Relaxed point defects in Cu2Al2Se3S (C2)

Each is one defect in a periodic cell, named by the atoms that it adds and removes. Nearby atoms may have rearranged, and its site needn't be the most stable one. Unless it was free, the lattice is the bulk crystal's, which may come from another functional.

One interstitial H atom (Al12Cu12HS6Se18, charge +1), loosely relaxed in r2SCAN:
49
Lattice="3.6268 -8.2794 4.9355 3.6268 8.2794 4.9355 -4.9298 0 9.8689" pbc="T T T"
H -0.896 0.808 3.449
Se 1.258 -1.505 3.623
Se 1.189 4.064 3.7
Cu -0.47 -0.478 4.776
Se 3.6 -4.206 4.907
Se 3.619 1.282 4.933
Cu 1.85 2.772 5.637
Cu 1.789 -2.723 5.654
Se -0.019 1.325 6.202
Al 4.29 -5.544 6.743
Al 4.174 -0.124 6.796
Al 4.176 5.366 6.75
S 2.353 -6.813 7.237
S 2.379 -1.393 7.397
S 2.391 4.117 7.392
Al 0.496 -5.551 8.02
Al 0.599 -0.122 8.028
Al 0.589 5.378 7.972
Se -1.274 -1.477 8.628
Se 4.811 1.298 8.617
Se -1.282 4.046 8.619
Cu 2.96 -2.736 9.132
Cu -3.126 -0.009 9.12
Cu 2.949 2.756 9.126
Se 1.169 -4.223 9.872
Se 1.158 1.294 9.871
Se 1.068 6.766 9.888
Cu 5.447 -0.022 10.533
Cu -0.643 -2.753 10.595
Cu -0.643 2.77 10.584
Se 3.597 -1.465 11.098
Se -2.496 1.287 11.075
Se 3.563 4.071 11.079
Al 1.686 -5.64 11.739
Al 1.726 -0.115 11.719
Al 1.678 5.385 11.757
S -0.087 -6.918 12.342
S -0.062 -1.386 12.317
S -0.099 4.102 12.344
Al -1.878 -5.634 12.916
Al -1.828 -0.088 12.918
Al -1.871 5.413 12.921
Se 2.356 1.281 13.566
Cu 0.494 -2.751 14.048
Cu 0.491 2.747 14.069
Se -1.3 6.803 14.786
Cu 2.937 0.026 15.554
Se 1.103 -1.474 16.024
Se 1.131 4.041 16.012

One interstitial H atom (Al32Cu32HS16Se48, charge -1), loosely relaxed in r2SCAN:
129
Lattice="-14.6484 0 4.9323 -9.7186 -11.0392 -4.9366 9.7186 -11.0392 4.9366" pbc="T T T"
Cu -11.485 -10.998 -4.179
Se -7.339 -9.778 -3.703
Al -9.116 -8.32 -3.021
S -4.861 -12.43 -2.468
S -10.926 -9.618 -2.452
S -4.86 -7.226 -2.455
Al -6.66 -11.156 -1.872
Al -12.737 -8.37 -1.86
Se -8.357 -6.852 -1.309
Se -8.527 -12.509 -1.233
Se -14.625 -9.696 -1.223
Se -2.4 -4.201 -1.162
Cu -4.282 -13.797 -0.731
Cu -10.368 -11.013 -0.73
Cu -4.253 -8.414 -0.632
Se -6.094 -15.275 -0.003
Se -12.184 -12.488 -0.007
Se -18.235 -9.778 -0.032
Se -6.135 -9.782 0.023
Se -12.184 -6.952 -0.005
Se -0.001 -6.993 0
Se -0.003 -1.471 0.003
Se -6.078 -4.209 0.058
Cu -20.095 -8.397 0.643
Cu -7.902 -8.191 0.65
Cu -7.882 -19.32 0.727
Cu -13.98 -16.567 0.724
Cu -1.794 -16.557 0.729
Cu -20.069 -13.799 0.73
Cu -7.893 -13.799 0.732
Cu -1.787 -11.054 0.749
Cu -13.983 -11.015 0.728
Cu -7.895 -2.76 0.739
Cu -14.047 -5.552 0.761
Cu -1.782 -5.527 0.767
Se -3.668 -18.022 1.23
Se -9.769 -15.261 1.224
Se -15.843 -12.507 1.223
Se -3.67 -12.51 1.237
Se -9.746 -9.693 1.216
Se 2.427 -9.748 1.235
Se -3.662 -7 1.245
Se -9.76 -4.231 1.228
Se 2.424 -4.221 1.239
Se -16.013 -6.843 1.304
Se -3.644 -1.406 1.274
Al -5.536 -16.674 1.869
Al -11.627 -13.896 1.852
Al 0.559 -13.924 1.853
Al -17.712 -11.157 1.86
Al -5.546 -11.17 1.875
Al -11.636 -8.37 1.851
Al 0.557 -8.397 1.857
Al -5.535 -5.634 1.873
Al -11.627 -2.882 1.864
Al 0.553 -2.868 1.87
Al -5.531 -0.081 1.889
S -13.418 -15.181 2.441
S -13.446 -9.617 2.448
S -7.325 -17.954 2.463
S -1.235 -15.194 2.467
S 4.858 -12.456 2.467
S -7.341 -12.432 2.472
S -1.23 -9.677 2.475
S -7.327 -6.918 2.47
S 4.858 -6.907 2.469
S -13.417 -4.155 2.466
S -1.234 -4.143 2.49
S -7.311 -1.391 2.463
Al 3.449 -16.532 2.932
Al -9.123 -11.122 3.038
Al -15.256 -8.319 3.011
Al -9.118 -16.667 3.054
Al -15.206 -13.906 3.057
Al -3.025 -13.921 3.063
Al 3.073 -11.17 3.061
Al -3.029 -8.405 3.069
Al -9.116 -5.635 3.057
Al 3.062 -5.631 3.065
Al -15.211 -2.885 3.074
Al -3.026 -2.858 3.073
Al -9.108 -0.128 3.055
Se -10.985 -18.038 3.688
Se -17.074 -15.263 3.689
Se -4.888 -15.274 3.7
Se 1.204 -12.52 3.691
Se -11.01 -12.447 3.652
Se -17.025 -9.787 3.693
Se -4.898 -9.756 3.701
Se -10.982 -6.985 3.698
Se 1.201 -6.993 3.692
Se -4.881 -4.228 3.701
Se -10.981 -1.473 3.692
Cu -12.851 -16.563 4.167
Cu -0.586 -16.59 4.175
Cu -6.736 -13.799 4.197
Cu -0.647 -11.05 4.206
Cu -12.869 -10.994 4.18
Cu -6.751 -8.281 4.21
Cu 5.438 -8.278 4.206
Cu -12.84 -5.517 4.207
Cu -0.653 -5.527 4.211
Cu -6.738 -2.761 4.201
Cu -6.73 -19.226 4.287
Cu 5.465 -13.753 4.275
Se -14.648 -18.031 4.926
Se -8.57 -15.242 4.867
Se -14.646 -12.511 4.923
Se -2.465 -12.521 4.931
Se -8.559 -9.76 4.935
Se 3.628 -9.759 4.927
Se -2.464 -7.004 4.933
Se -8.555 -4.236 4.928
Cu -10.381 -13.75 5.594
Cu -4.265 -11.05 5.669
Cu -10.351 -8.278 5.666
Se -12.25 -15.235 6.089
Se -6.134 -12.516 6.174
Se -0.034 -9.752 6.166
Se -6.132 -6.989 6.174
Al -8.006 -11.17 6.803
Al -1.904 -8.403 6.799
Al -7.997 -5.631 6.798
Al -8.385 -16.531 6.933
H -9.792 -15.632 7.388
S -3.702 -9.675 7.396
Al -5.492 -8.396 8.008
Se -7.359 -9.753 8.63
Cu -3.129 -11.051 9.126

One interstitial H atom (Al32Cu32HS16Se48, atomic moments summing to 0.9 μB), relaxed in r2SCAN:
129
Lattice="-14.6484 0 4.9323 -9.7186 -11.0392 -4.9366 9.7186 -11.0392 4.9366" pbc="T T T"
Cu -11.486 -11 -4.182
Se -7.337 -9.784 -3.708
Al -9.117 -8.327 -3.022
S -4.862 -12.435 -2.468
S -10.925 -9.625 -2.452
S -4.856 -7.228 -2.449
Al -6.661 -11.162 -1.873
Al -12.737 -8.377 -1.859
Se -8.362 -6.856 -1.303
Se -8.528 -12.512 -1.233
Se -14.629 -9.699 -1.218
Se -2.405 -4.201 -1.159
Cu -4.284 -13.804 -0.731
Cu -10.37 -11.02 -0.732
Cu -4.252 -8.425 -0.636
Se -6.097 -15.277 -0.002
Se -12.185 -12.491 0
Se -18.243 -9.781 -0.03
Se -6.137 -9.784 0.021
Se -12.185 -6.958 -0.003
Se -0.003 -6.992 0.001
Se -0.002 -1.473 0.003
Se -6.075 -4.208 0.058
Cu -7.885 -19.325 0.724
Cu -13.984 -16.571 0.721
Cu -1.796 -16.559 0.728
Cu -20.072 -13.803 0.728
Cu -7.899 -13.804 0.728
Cu -1.789 -11.059 0.749
Cu -13.986 -11.015 0.729
Cu -20.099 -8.39 0.651
Cu -7.908 -8.199 0.65
Cu -7.897 -2.763 0.737
Cu -14.047 -5.553 0.757
Cu -1.787 -5.529 0.766
Se -3.666 -18.029 1.229
Se -9.771 -15.268 1.221
Se -15.842 -12.51 1.222
Se -3.671 -12.514 1.235
Se 2.427 -9.753 1.235
Se -9.748 -9.705 1.217
Se -3.664 -7.004 1.242
Se -9.76 -4.234 1.229
Se 2.424 -4.227 1.237
Se -16.009 -6.847 1.3
Se -3.643 -1.406 1.278
Al -5.535 -16.681 1.867
Al -11.628 -13.906 1.856
Al 0.555 -13.926 1.856
Al -17.713 -11.165 1.86
Al -5.543 -11.173 1.876
Al -11.635 -8.377 1.854
Al 0.558 -8.401 1.858
Al -5.534 -5.639 1.874
Al -11.628 -2.885 1.865
Al 0.556 -2.873 1.869
Al -5.532 -0.086 1.892
S -13.422 -15.189 2.44
S -7.324 -17.963 2.462
S -1.236 -15.2 2.469
S 4.858 -12.459 2.471
S -7.34 -12.437 2.466
S -1.231 -9.682 2.473
S -13.444 -9.627 2.454
S -7.328 -6.922 2.469
S 4.857 -6.915 2.469
S -13.418 -4.16 2.466
S -1.235 -4.145 2.488
S -7.312 -1.398 2.463
Al 3.445 -16.533 2.934
Al -9.116 -16.676 3.049
Al -9.122 -11.131 3.044
Al -15.255 -8.325 3.015
Al -15.209 -13.912 3.058
Al -3.026 -13.924 3.065
Al 3.071 -11.172 3.065
Al -3.029 -8.409 3.07
Al -9.118 -5.638 3.061
Al 3.063 -5.636 3.066
Al -15.21 -2.887 3.075
Al -3.027 -2.86 3.077
Al -9.11 -0.133 3.053
Se -10.985 -18.041 3.687
Se -17.077 -15.267 3.691
Se -4.889 -15.279 3.698
Se -11.005 -12.464 3.664
Se 1.202 -12.522 3.693
Se -17.027 -9.795 3.697
Se -4.899 -9.759 3.702
Se -10.983 -6.991 3.7
Se 1.199 -6.996 3.693
Se -4.883 -4.231 3.701
Se -10.983 -1.477 3.694
Cu -12.855 -16.573 4.162
Cu -0.59 -16.594 4.179
Cu -6.732 -13.8 4.187
Cu -0.65 -11.054 4.205
Cu -12.86 -11.006 4.181
Cu -6.753 -8.286 4.208
Cu 5.437 -8.283 4.206
Cu -12.84 -5.523 4.206
Cu -0.656 -5.531 4.205
Cu -6.74 -2.766 4.203
Cu -6.736 -19.234 4.288
Cu 5.465 -13.756 4.282
Se -14.652 -18.035 4.926
Se -8.563 -15.245 4.859
Se -14.648 -12.512 4.922
Se -2.467 -12.521 4.931
Se -8.56 -9.763 4.935
Se 3.627 -9.761 4.93
Se -2.466 -7.004 4.932
Se -8.556 -4.238 4.93
Cu -10.378 -13.778 5.606
Cu -4.27 -11.055 5.666
Cu -10.354 -8.283 5.665
Se -12.261 -15.246 6.087
Se -6.136 -12.521 6.17
Se -0.035 -9.756 6.162
Se -6.133 -6.995 6.17
Al -8.004 -11.174 6.804
Al -1.904 -8.409 6.798
Al -7.998 -5.637 6.799
Al -8.379 -16.534 6.929
H -9.792 -15.632 7.377
S -3.703 -9.681 7.394
Al -5.493 -8.402 8.008
Se -7.36 -9.757 8.63
Cu -3.129 -11.056 9.122

One interstitial H atom (Al12Cu12HS6Se18, charge +1), loosely relaxed in HSE06:
49
Lattice="3.6268 -8.2794 4.9355 3.6268 8.2794 4.9355 -4.9298 0 9.8689" pbc="T T T"
H -0.905 0.908 3.418
Se 1.272 -1.515 3.613
Se 1.198 4.064 3.686
Cu -0.463 -0.521 4.808
Se 3.597 -4.222 4.895
Se 3.623 1.265 4.938
Cu 1.848 2.764 5.635
Cu 1.8 -2.735 5.658
Se -0.031 1.321 6.21
Al 4.32 -5.524 6.726
Al 4.177 -0.124 6.797
Al 4.179 5.367 6.752
S 2.344 -6.747 7.201
S 2.382 -1.371 7.401
S 2.39 4.137 7.392
Al 0.465 -5.534 8.023
Al 0.599 -0.117 8.026
Al 0.587 5.377 7.975
Se -1.261 -1.479 8.616
Se 4.819 1.298 8.603
Se -1.274 4.041 8.606
Cu 2.96 -2.742 9.137
Cu -3.117 -0.015 9.127
Cu 2.95 2.751 9.13
Se 1.171 -4.244 9.873
Se 1.159 1.275 9.872
Se 1.057 6.739 9.892
Cu 5.436 -0.038 10.519
Cu -0.642 -2.758 10.59
Cu -0.639 2.764 10.578
Se 3.584 -1.471 11.114
Se -2.494 1.278 11.091
Se 3.55 4.077 11.09
Al 1.688 -5.643 11.742
Al 1.723 -0.117 11.719
Al 1.674 5.386 11.762
S -0.085 -6.904 12.34
S -0.063 -1.37 12.321
S -0.101 4.12 12.346
Al -1.877 -5.638 12.911
Al -1.828 -0.091 12.929
Al -1.87 5.415 12.926
Se 2.355 1.275 13.556
Cu 0.497 -2.758 14.055
Cu 0.491 2.744 14.08
Se -1.297 6.788 14.789
Cu 2.932 0.013 15.549
Se 1.094 -1.482 16.041
Se 1.127 4.042 16.03

One interstitial H atom (Al12Cu12HS6Se18, atomic moments summing to 0.8 μB), relaxed in HSE06:
49
Lattice="3.6268 -8.2794 4.9355 3.6268 8.2794 4.9355 -4.9298 0 9.8689" pbc="T T T"
Se 1.213 3.999 3.616
Se 1.21 -1.503 3.655
Cu -0.612 0.019 4.139
Se 3.582 -4.251 4.911
Se 3.523 6.75 4.932
Cu 1.813 2.732 5.604
Cu 1.772 -2.787 5.663
Se -0.055 1.266 6.16
Al 4.201 -5.684 6.729
Al 4.16 -0.109 6.73
Al 4.165 5.378 6.778
S 2.381 -6.892 7.36
S 2.386 -1.367 7.361
S 2.382 4.101 7.362
Al 0.6 5.38 7.944
Al 0.557 -5.681 7.985
Al 0.613 -0.11 7.992
Se -1.179 -1.543 8.613
Se 4.82 1.267 8.566
Se -1.248 4.041 8.609
Cu -3.257 -0.312 8.719
Cu 2.992 -2.788 9.061
Cu 2.96 2.741 9.124
Se 1.182 -4.258 9.809
Se 1.248 6.752 9.789
Se 1.161 1.253 9.871
Cu -0.615 -2.821 10.615
Cu 5.386 0.011 10.58
Cu -0.71 2.67 10.582
Se -2.584 1.164 10.951
Se 3.555 -1.502 11.066
Se 3.543 4.015 11.11
Al 1.764 -5.59 11.691
Al 1.737 -0.117 11.747
Al 1.68 5.399 11.717
S -0.08 -6.744 12.297
S -0.079 -1.368 12.297
S -0.086 4.088 12.295
H -0.064 7.057 12.303
Al -1.899 -0.122 12.844
Al -1.927 -5.59 12.902
Al -1.858 5.384 12.884
Se 2.42 1.165 13.643
Cu 0.461 -2.814 13.987
Cu 0.552 2.675 14.006
Se -1.322 1.255 14.718
Cu 3.113 -0.321 15.892
Se 1.029 -1.543 15.988
Se 1.087 4.041 15.984

One interstitial H atom (Al12Cu12HS6Se18, charge -1), loosely relaxed in HSE06:
49
Lattice="3.6268 -8.2794 4.9355 3.6268 8.2794 4.9355 -4.9298 0 9.8689" pbc="T T T"
Se 1.362 4.168 3.575
Se 1.199 -1.501 3.661
Cu -0.666 0 4.128
Se 3.593 -4.276 4.901
Se 3.567 1.22 4.93
Se 3.608 6.775 4.961
Cu 1.778 2.809 5.537
Cu 1.748 -2.832 5.642
Se -0.043 1.269 6.132
Al 4.211 -5.575 6.823
Al 4.166 -0.163 6.779
Al 4.168 5.375 6.781
S 2.386 -6.836 7.361
S 2.384 -1.429 7.361
S 2.384 4.091 7.36
Al 0.559 -5.575 7.9
Al 0.603 -0.162 7.945
Al 0.6 5.375 7.943
Se -1.229 -1.467 8.641
Se 4.812 1.269 8.593
Se -1.272 4.019 8.56
Cu 3.019 -2.829 9.081
Cu -3.126 -0.017 9.147
Cu 2.99 2.809 9.184
Se 1.173 -4.278 9.825
Se 1.201 1.221 9.795
Se 1.158 6.774 9.765
Cu -0.659 2.621 10.453
Cu -0.624 -2.804 10.574
Cu 5.433 0.001 10.597
Se 3.57 -1.503 11.062
Se -2.558 1.267 11.11
Se 3.403 4.166 11.149
Al 1.71 -5.677 11.682
Al 1.722 -0.138 11.686
Al 1.327 5.523 11.833
S -0.079 -6.936 12.299
S -0.08 -1.38 12.297
S -0.08 3.802 12.302
H -0.088 6.454 12.29
Al -1.49 5.522 12.764
Al -1.871 -5.677 12.912
Al -1.883 -0.138 12.905
Se 2.402 1.264 13.482
Cu 0.465 -2.802 14.022
Cu 0.507 2.61 14.146
Cu 2.967 -0.012 15.452
Se 1.071 -1.466 15.955
Se 1.112 4.019 16.035

Si in place of one Al atom (Al11Cu12S6Se18Si, charge -1), loosely relaxed in r2SCAN:
48
Lattice="3.6268 -8.2794 4.9355 3.6268 8.2794 4.9355 -4.9298 0 9.8689" pbc="T T T"
Si 0.874 1.79 3.124
Se 1.207 -1.535 3.674
Cu -0.647 0.009 4.181
Cu 1.957 -2.83 5.596
Cu 1.815 2.786 5.568
Se -0.062 1.294 6.225
Al 4.205 -0.113 6.804
Al 4.189 5.381 6.771
S 2.314 -6.932 7.343
S 2.385 -1.386 7.357
S 2.389 4.113 7.38
Al 0.599 -5.637 7.984
Al 0.609 -0.129 8.019
Al 0.606 5.395 7.99
Se 4.781 -4.118 8.606
Se -1.28 -1.46 8.631
Se 4.831 1.317 8.602
Se -1.279 4.087 8.626
Cu 2.896 -2.695 9.146
Cu -3.122 0.047 9.149
Cu 2.974 2.777 9.146
Se 1.158 -4.25 9.868
Se 1.175 1.282 9.874
Se 1.166 6.798 9.865
Cu 5.457 -0.01 10.532
Cu -0.642 -2.762 10.585
Cu -0.632 2.768 10.558
Se 3.592 -1.459 11.104
Se -2.495 1.329 11.099
Se 3.602 4.078 11.106
Al 1.721 -0.117 11.745
Al 1.724 5.403 11.731
Al 1.696 -5.629 11.765
S -0.093 -6.897 12.327
S -0.061 -1.402 12.319
S -0.072 4.129 12.318
Al -1.865 -0.126 12.886
Al -1.865 5.412 12.902
Al -1.837 -5.533 13.005
Se 2.348 1.304 13.562
Cu 0.352 -2.797 14.061
Cu 0.486 2.774 14.063
Se -1.265 1.262 14.79
Se -1.289 6.802 14.779
Se -1.244 -4.336 14.88
Cu 2.987 0.012 15.526
Se 1.128 -1.463 16.003
Se 1.123 4.043 16.015

Si in place of one Al atom (Al31Cu32S16Se48Si, charge +1), relaxed in r2SCAN:
128
Lattice="-14.6484 0 4.9323 -9.7186 -11.0392 -4.9366 9.7186 -11.0392 4.9366" pbc="T T T"
Cu -11.491 -11.035 -4.192
Se -7.349 -9.717 -3.695
Si -9.149 -8.393 -3.07
S -4.873 -12.427 -2.474
S -10.872 -9.631 -2.491
Al -12.751 -8.357 -1.869
Al -6.628 -5.631 -1.899
Al -6.66 -11.174 -1.829
Se -8.549 -7.034 -1.282
Se -2.417 -15.283 -1.225
Se -8.525 -12.524 -1.237
Se -14.583 -9.754 -1.243
Se -2.427 -9.756 -1.231
Se -2.435 -4.24 -1.232
Cu -4.281 -13.803 -0.736
Cu -10.359 -11.035 -0.749
Cu -4.272 -8.283 -0.727
Se -6.09 -15.28 -0.006
Se -12.177 -12.514 -0.01
Se -18.29 -9.756 0.001
Se -6.086 -9.754 0.001
Se -12.177 -6.998 0.006
Se -6.112 -4.259 -0.007
Se 0.003 -1.492 0.002
Se 0.01 -18.077 0.058
Cu -7.888 -19.322 0.733
Cu -13.976 -16.562 0.725
Cu -20.066 -13.814 0.733
Cu -7.886 -13.812 0.739
Cu -13.977 -11.048 0.732
Cu -1.796 -11.044 0.738
Cu -20.089 -8.281 0.716
Cu -7.896 -8.303 0.729
Cu -13.983 -5.523 0.736
Cu -1.793 -5.53 0.732
Cu -7.884 -2.756 0.739
Cu -1.795 -16.56 0.751
Se -3.665 -18.026 1.224
Se -9.756 -15.274 1.231
Se 2.42 -15.266 1.234
Se -15.85 -12.51 1.232
Se -3.665 -12.511 1.231
Se -9.765 -9.757 1.233
Se 2.428 -9.751 1.233
Se -15.844 -6.998 1.231
Se -3.663 -6.993 1.233
Se -9.75 -4.23 1.234
Se 2.432 -4.237 1.236
Se -3.648 -1.462 1.233
Al -5.542 -16.671 1.87
Al -11.616 -13.917 1.868
Al 0.556 -13.901 1.873
Al -17.712 -11.154 1.871
Al -5.529 -11.166 1.881
Al -11.628 -8.405 1.881
Al 0.56 -8.401 1.87
Al -17.706 -5.641 1.86
Al -5.528 -5.649 1.869
Al -11.633 -2.881 1.865
Al 0.561 -2.901 1.865
Al -5.528 -0.116 1.86
S -7.325 -17.962 2.472
S -13.418 -15.201 2.469
S -1.228 -15.192 2.48
S -7.325 -12.441 2.469
S 4.851 -12.443 2.474
S -13.42 -9.681 2.468
S -1.232 -9.681 2.472
S -19.508 -6.932 2.461
S -7.33 -6.927 2.457
S 4.857 -6.922 2.471
S -13.418 -4.162 2.473
S -1.235 -4.166 2.47
S -7.32 -1.39 2.476
Al -9.116 -16.676 3.063
Al -15.208 -13.914 3.065
Al -3.036 -13.916 3.068
Al -9.116 -11.164 3.071
Al 3.062 -11.154 3.063
Al -15.209 -8.398 3.069
Al -3.024 -8.404 3.063
Al -9.12 -5.644 3.068
Al 3.06 -5.647 3.069
Al -15.218 -2.888 3.058
Al -3.023 -2.883 3.064
Al -9.121 -0.118 3.062
Se -10.992 -18.036 3.69
Se -4.893 -15.277 3.703
Se -10.985 -12.513 3.7
Se 1.201 -12.512 3.707
Se -4.892 -9.753 3.704
Se 7.282 -9.763 3.71
Se -10.983 -6.997 3.703
Se 1.196 -6.997 3.703
Se -4.894 -4.233 3.694
Se -10.983 -1.478 3.706
Cu -6.742 -19.334 4.207
Cu -12.832 -16.558 4.213
Cu -0.659 -16.564 4.218
Cu -6.749 -13.807 4.207
Cu 5.429 -13.808 4.216
Cu -12.838 -11.041 4.206
Cu -0.655 -11.045 4.208
Cu -6.745 -8.278 4.211
Cu 5.429 -8.287 4.205
Cu -12.838 -5.529 4.208
Cu -0.656 -5.528 4.209
Cu -6.746 -2.764 4.208
Se -8.56 -15.282 4.934
Se -14.648 -12.515 4.931
Se -2.464 -12.52 4.933
Se -8.553 -9.761 4.937
Se 3.626 -9.758 4.935
Se -14.645 -7.001 4.933
Se -2.468 -7.001 4.929
Se -8.547 -4.248 4.935
Cu -10.35 -13.802 5.663
Cu -4.262 -11.05 5.666
Cu -10.352 -8.289 5.668
Se -6.129 -12.514 6.168
Se -0.036 -9.752 6.168
Se -6.117 -6.992 6.193
Al -8.003 -11.174 6.798
Al -1.901 -8.399 6.788
Al -8.001 -5.645 6.81
S -3.69 -9.687 7.407
Al -5.499 -8.447 7.985
Cu -3.128 -11.058 9.143

Si in place of one Al atom (Al31Cu32S16Se48Si, atomic moments summing to 0.7 μB), relaxed in r2SCAN:
128
Lattice="-14.6484 0 4.9323 -9.7186 -11.0392 -4.9366 9.7186 -11.0392 4.9366" pbc="T T T"
Cu -11.531 -11.041 -4.187
Si -9.203 -8.443 -3.114
S -4.845 -12.462 -2.455
S -4.848 -6.909 -2.455
S -11.042 -9.751 -2.396
Al -6.627 -11.17 -1.866
Al -6.649 -5.638 -1.875
Al -12.789 -8.422 -1.845
Se -8.514 -7.018 -1.267
Se -2.429 -15.28 -1.234
Se -8.51 -12.506 -1.239
Se -14.666 -9.755 -1.218
Se -2.423 -4.225 -1.23
Cu -4.274 -13.815 -0.712
Cu -10.376 -11.065 -0.691
Cu -4.275 -8.283 -0.722
Se -6.093 -15.277 0.003
Se -12.193 -12.52 0.002
Se -18.274 -9.766 -0.003
Se -6.081 -9.764 -0.002
Se -12.192 -7.003 0
Se -0.002 -6.998 -0.001
Se -6.091 -4.239 -0.006
Se -0.002 -1.466 0.006
Cu -7.885 -19.321 0.733
Cu -13.98 -16.563 0.728
Cu -1.796 -16.569 0.734
Cu -20.073 -13.804 0.728
Cu -7.885 -13.795 0.734
Cu -13.986 -11.044 0.737
Cu -1.794 -11.043 0.734
Cu -20.039 -8.264 0.731
Cu -7.889 -8.286 0.71
Cu -13.979 -5.519 0.736
Cu -1.794 -5.518 0.739
Cu -7.895 -2.773 0.726
Se -9.756 -15.26 1.234
Se 2.431 -15.262 1.239
Se -15.85 -12.515 1.236
Se -3.663 -12.509 1.238
Se -21.867 -9.747 1.235
Se -9.756 -9.748 1.244
Se 2.425 -9.748 1.237
Se -15.85 -6.984 1.236
Se -3.663 -6.986 1.237
Se -9.765 -4.241 1.222
Se 2.423 -4.226 1.238
Se -3.683 -1.476 1.235
Se -3.665 -18.04 1.25
Al -5.53 -16.678 1.868
Al -11.628 -13.914 1.864
Al 0.557 -13.917 1.868
Al -17.717 -11.166 1.869
Al -5.53 -11.157 1.873
Al -11.629 -8.398 1.869
Al 0.559 -8.396 1.87
Al -17.71 -5.627 1.87
Al -5.534 -5.637 1.865
Al -11.627 -2.881 1.862
Al 0.558 -2.872 1.872
Al -5.547 -0.121 1.874
S -7.332 -6.92 2.45
S -7.328 -17.95 2.467
S -13.417 -15.19 2.455
S -1.235 -15.198 2.472
S -7.324 -12.432 2.473
S 4.863 -12.428 2.472
S -13.419 -9.679 2.471
S -1.234 -9.676 2.47
S 4.856 -6.914 2.475
S -13.42 -4.153 2.473
S -1.233 -4.151 2.476
S -7.337 -1.408 2.464
Al -9.114 -16.667 3.062
Al -15.212 -13.923 3.065
Al -3.028 -13.916 3.068
Al -9.119 -11.157 3.072
Al 3.065 -11.156 3.067
Al -15.212 -8.397 3.064
Al -3.025 -8.395 3.067
Al -9.122 -5.64 3.059
Al 3.063 -5.634 3.069
Al -15.209 -2.867 3.068
Al -3.03 -2.875 3.067
Al -9.122 -0.121 3.063
Se -10.973 -18.025 3.697
Se -4.893 -15.27 3.7
Se -10.983 -12.515 3.699
Se 1.199 -12.512 3.698
Se -17.075 -9.756 3.696
Se -4.89 -9.751 3.702
Se 7.304 -9.738 3.709
Se -10.986 -6.993 3.7
Se 1.2 -6.992 3.701
Se -4.894 -4.235 3.697
Se -10.988 -1.477 3.694
Cu -6.771 -19.303 4.214
Cu -0.644 -16.59 4.192
Cu -12.806 -16.535 4.189
Cu -6.743 -13.797 4.21
Cu 5.435 -13.802 4.205
Cu -12.835 -11.045 4.209
Cu -0.653 -11.041 4.209
Cu -6.752 -8.284 4.188
Cu 5.439 -8.279 4.214
Cu -12.839 -5.521 4.209
Cu -0.65 -5.519 4.211
Cu -6.747 -2.764 4.207
Se -14.627 -17.96 4.874
Se -8.552 -15.273 4.934
Se -14.648 -12.521 4.93
Se -2.466 -12.515 4.934
Se -8.556 -9.755 4.935
Se 3.628 -9.759 4.936
Se -2.461 -6.996 4.935
Se -8.56 -4.239 4.926
Cu -10.346 -13.798 5.671
Cu -4.258 -11.034 5.678
Cu -10.352 -8.281 5.671
Se -6.139 -6.989 6.144
Se -6.13 -12.502 6.173
Se -0.038 -9.746 6.172
Al -7.992 -11.145 6.811
Al -1.904 -8.394 6.805
Al -8 -5.638 6.798
S -3.696 -9.669 7.418
Al -5.488 -8.373 7.989
Cu -3.109 -11.025 9.17

Si in place of one Al atom (Al11Cu12S6Se18Si, charge +1), relaxed in HSE06:
48
Lattice="3.6268 -8.2794 4.9355 3.6268 8.2794 4.9355 -4.9298 0 9.8689" pbc="T T T"
Se 1.18 3.99 3.638
Se 1.224 -1.51 3.707
Cu -0.622 -0.008 4.202
Se 3.608 6.733 4.947
Se 3.65 -4.314 5.018
Cu 1.837 -2.782 5.699
Cu 1.824 2.721 5.66
Se -0.049 1.272 6.194
Si 4.199 -5.64 6.815
Al 4.186 -0.118 6.829
Al 4.191 5.363 6.82
S 2.494 -6.859 7.392
S 2.397 -1.38 7.423
S 2.38 4.118 7.391
Al 0.61 -5.602 8.008
Al 0.59 -0.128 8.018
Al 0.602 5.395 8.009
Se -1.268 -1.481 8.644
Se -1.268 4.048 8.626
Se 4.817 1.281 8.658
Cu 2.968 -2.773 9.162
Cu -3.151 -0.032 9.166
Cu 2.926 2.744 9.15
Se 1.175 -4.258 9.887
Se 1.122 1.257 9.893
Se 1.181 6.785 9.866
Cu -0.63 -2.77 10.61
Cu 5.483 -0.001 10.62
Cu -0.666 2.759 10.602
Se 3.604 -1.469 11.125
Se -2.585 1.317 11.143
Se 3.582 4.04 11.113
Al 1.73 -0.125 11.745
Al 1.728 5.406 11.744
Al 1.727 -5.65 11.752
S -0.061 -6.92 12.357
S -0.081 -1.374 12.351
S -0.054 4.119 12.35
Al -1.868 -5.698 12.946
Al -1.84 5.389 12.909
Al -1.868 -0.131 12.99
Se 2.422 1.271 13.557
Cu 0.5 -2.759 14.1
Cu 0.552 2.743 14.094
Se -1.278 1.27 14.819
Cu 3.003 -0.022 15.541
Se 1.113 -1.471 16.065
Se 1.142 4.03 16.095
